Relaxed structures: P-4m2 InGaSb2(100) [zincblende (110)] on Fd-3m C(110)

1 cell of InGaSb2(100) on 3 of C(110), with [010] along [1-1-2]; the film is strained by −1.9% and −3.5% in the plane and +2.2% along its normal. The learned potential PET-MAD placed the film on the substrate, for up to three pairs of terminations. DFT then relaxed up to 6 Å on each side of the interface, with the rest of the substrate held and the rest of the film rigid, and the same atoms of each slab alone.

The strained slab of P-4m2 InGaSb2(100) [zincblende (110)] alone (5 Ga, 5 In and 10 Sb atoms), relaxed in r2SCAN+rVV10:
20
Lattice="2.5165 3.5588 0 -5.0329 3.5588 0 0 0 34.56" pbc="T T F"
Sb -2.274 3.981 6.736
Ga -0.055 5.081 7.654
In -3.404 4.782 9.216
Sb 1.484 3.995 9.482
Sb -2.163 3.902 11.605
Ga 0.307 4.825 11.714
Sb 1.469 4.002 13.935
In -3.436 4.799 13.94
Sb -2.124 3.873 16.212
Ga 0.333 4.805 16.206
Sb 1.469 4.002 18.479
In -3.436 4.799 18.484
Sb -2.124 3.873 20.756
Ga 0.333 4.805 20.751
Sb 1.469 4.002 23.024
In -3.436 4.799 23.029
Sb -2.089 3.853 25.284
Ga 0.388 4.773 25.356
In -3.811 5.067 27.067
Sb 1.252 4.158 27.813

The interface (66 C, 5 Ga, 6 H, 5 In and 10 Sb atoms), relaxed in r2SCAN+rVV10:
92
Lattice="2.5165 3.5588 0 -5.0329 3.5588 0 0 0 50.4" pbc="T T F"
H -0.001 1.197 7.107
H -3.775 3.25 7.108
H -1.259 3.25 7.108
H 1.258 3.25 7.108
H -2.518 4.755 7.107
H -0.001 4.755 7.107
C -2.517 1.797 8.019
C 0 1.797 8.019
C -1.258 2.65 8.019
C 1.258 2.65 8.019
C -2.517 5.356 8.019
C -1.258 6.209 8.019
C 0 0.886 9.248
C -3.775 3.561 9.247
C -1.259 3.561 9.247
C 1.258 3.561 9.247
C -2.517 4.444 9.248
C 0 4.444 9.248
C 0 1.778 10.503
C -1.259 2.669 10.503
C 1.258 2.669 10.503
C -2.516 5.337 10.503
C 0 5.337 10.503
C -1.259 6.228 10.503
C 0 0.89 11.758
C -3.775 3.559 11.758
C -1.258 3.559 11.758
C 1.258 3.559 11.758
C -2.517 4.449 11.758
C 0 4.449 11.758
C -2.516 1.779 13.016
C 0 1.779 13.016
C -3.775 2.669 13.016
C -1.258 2.669 13.016
C 1.258 2.669 13.016
C -2.517 5.338 13.016
C 0 0.89 14.274
C -3.775 3.559 14.274
C -1.258 3.559 14.274
C 1.258 3.559 14.274
C -2.517 4.449 14.274
C 0 4.449 14.274
C -2.516 1.779 15.532
C 0 1.779 15.532
C -3.775 2.669 15.532
C -1.258 2.669 15.532
C 1.258 2.669 15.532
C -2.517 5.338 15.532
C 0 0.89 16.791
C -3.775 3.559 16.791
C -1.258 3.559 16.791
C 1.258 3.559 16.791
C -2.517 4.449 16.791
C 0 4.449 16.791
C 0.002 1.776 18.044
C 1.257 2.663 18.04
C -2.519 1.784 18.051
C -3.77 2.667 18.05
C -1.259 2.669 18.053
C -2.514 5.338 18.058
C 0.007 0.863 19.289
C -3.769 3.541 19.319
C -1.256 3.565 19.338
C 1.254 3.579 19.295
C -2.526 4.442 19.332
C 0.002 4.456 19.304
C 0.016 1.756 20.503
C 1.237 2.641 20.477
C -2.512 1.821 20.583
C -1.215 2.613 20.572
C -2.543 5.394 20.597
C -1.271 6.179 20.577
Sb -0.013 3.8 22.101
In -3.808 4.183 22.103
Sb -3.179 3.759 24.726
Ga -0.699 4.675 24.725
In 0.542 1.094 27.038
Sb 0.421 3.852 26.984
Sb -3.154 3.72 29.287
Ga -0.697 4.651 29.281
In 0.566 1.086 31.559
Sb 0.439 3.848 31.554
Sb -3.154 3.72 33.831
Ga -0.697 4.651 33.826
In 0.566 1.086 36.104
Sb 0.439 3.848 36.099
Sb -3.154 3.72 38.376
Ga -0.697 4.651 38.37
Sb 0.483 3.823 40.574
In 0.644 1.039 40.767
Ga -1.07 4.912 42.374
Sb -3.288 3.814 43.273

The strained slab of P-4m2 InGaSb2(100) [zincblende (110)] alone (5 Ga, 5 In and 10 Sb atoms), relaxed in r2SCAN+rVV10:
20
Lattice="2.5165 3.5588 0 -5.0329 3.5588 0 0 0 34.56" pbc="T T F"
Sb 0.214 3.994 6.756
In 0.182 1.345 7.51
Ga -0.654 4.611 9.208
Sb -3.129 3.691 9.294
Sb 0.431 3.838 11.539
In 0.567 1.072 11.558
Sb -3.152 3.702 13.818
Ga -0.694 4.634 13.813
In 0.569 1.069 16.091
Sb 0.441 3.83 16.086
Sb -3.152 3.702 18.363
Ga -0.694 4.634 18.357
In 0.569 1.069 20.635
Sb 0.441 3.83 20.63
Sb -3.152 3.702 22.907
Ga -0.694 4.634 22.902
Sb 0.485 3.805 25.105
In 0.646 1.022 25.299
Ga -1.067 4.894 26.905
Sb -3.285 3.797 27.804
